Relaxed crystal structures

NaFeO2 (P213), relaxed in r2SCAN+U:
{"group": "P2_13", "cell": {"a": 7.748}, "sites": [["Fe", "4a", 0.2261, 0.2261, 0.2261], ["Fe", "4a", 0.9533, 0.9533, 0.9533], ["Na", "4a", 0.4553, 0.4553, 0.4553], ["Na", "4a", 0.739, 0.739, 0.739], ["O", "4a", 0.0894, 0.0894, 0.0894], ["O", "12b", 0.0529, 0.8676, 0.7506]]}
